Relaxed crystal structures

TiO2 (Pnma), relaxed in r2SCAN:
{"group": "Pnma", "cell": {"a": 5.183, "b": 3.158, "c": 6.255}, "sites": [["Ti", "4c", 0.2539, 0.25, 0.1026], ["O", "4c", 0.3645, 0.25, 0.4163], ["O", "4c", 0.4876, 0.25, 0.8481]]}

HfS2 (Pnma), relaxed in r2SCAN:
{"group": "Pnma", "cell": {"a": 6.774, "b": 3.886, "c": 8.149}, "sites": [["Hf", "4c", 0.248, 0.25, 0.1133], ["S", "4c", 0.3609, 0.25, 0.42], ["S", "4c", 0.4801, 0.25, 0.8452]]}

TiS2 (Pnma), relaxed in r2SCAN:
{"group": "Pnma", "cell": {"a": 6.529, "b": 3.683, "c": 8.046}, "sites": [["Ti", "4c", 0.2522, 0.25, 0.1034], ["S", "4c", 0.3655, 0.25, 0.4104], ["S", "4c", 0.4866, 0.25, 0.8513]]}
